Relaxed point defects in TaNiAl (F-43m)

Each is one defect in a periodic cell, named by the atoms that it adds and removes. Nearby atoms may have rearranged, and its site needn't be the most stable one. Unless it was free, the lattice is the bulk crystal's, which may come from another functional.

One Ni vacancy (Al20Ni19Ta20), relaxed in r2SCAN:
59
Lattice="2.8674 -5.7349 -8.6023 -8.6023 -5.7349 -2.8674 -11.4697 -11.4697 -22.9394" pbc="T T T"
Ta -17.095 -22.829 -34.303
Al -14.302 -20.035 -31.509
Ta -11.481 -17.196 -28.68
Ni -10.024 -15.766 -27.252
Ni -12.903 -18.638 -27.241
Al -17.172 -17.242 -25.842
Ta -14.326 -17.196 -25.801
Al -11.46 -17.208 -25.808
Ta -11.471 -14.34 -25.808
Al -8.605 -14.333 -25.843
Ni -12.901 -15.763 -24.372
Ni -10.035 -12.896 -24.369
Ta -11.474 -17.182 -22.937
Ta -8.605 -14.36 -22.944
Ta -14.323 -14.341 -22.939
Al -11.464 -14.29 -22.938
Ni -10.036 -15.771 -21.506
Ni -12.888 -12.891 -21.507
Ni -7.184 -12.891 -21.504
Ta -8.712 -11.359 -20.178
Ta -11.467 -14.36 -20.067
Al -14.338 -14.333 -20.082
Al -8.608 -14.29 -20.074
Al -5.771 -11.474 -20.069
Al -11.502 -11.507 -20.037
Ni -7.18 -10.04 -18.65
Ni -10.037 -12.896 -18.643
Ta -11.47 -11.466 -17.191
Al -8.603 -11.474 -17.242
Ta -5.736 -11.467 -17.203
Ta -8.608 -8.611 -17.193
Ni -7.169 -12.903 -15.771
Ni -10.037 -10.044 -15.768
Ni -4.3 -10.044 -15.774
Al -11.472 -11.517 -14.331
Ta -8.602 -11.467 -14.338
Al -5.734 -11.474 -14.3
Al -8.601 -8.598 -14.327
Ta -5.729 -8.611 -14.348
Al -2.865 -8.598 -14.301
Ni -7.157 -10.04 -12.891
Ni -4.3 -7.181 -12.888
Ta -8.616 -8.606 -11.47
Al -5.77 -8.565 -11.502
Ta -2.974 -8.713 -11.36
Ni -7.164 -7.176 -10.037
Ni -1.438 -7.176 -10.035
Ta -5.629 -8.713 -8.712
Al -8.565 -8.598 -8.603
Al -5.733 -5.782 -8.608
Ta -2.863 -5.712 -8.605
Al 0.036 -5.739 -8.605
Ni -4.302 -7.181 -7.184
Ni -1.437 -4.293 -7.17
Ta -5.734 -5.731 -5.749
Al -2.877 -5.739 -5.734
Ta -2.866 -2.87 -5.734
Ni -4.313 -4.297 -4.29
Al -2.905 -2.863 -2.867
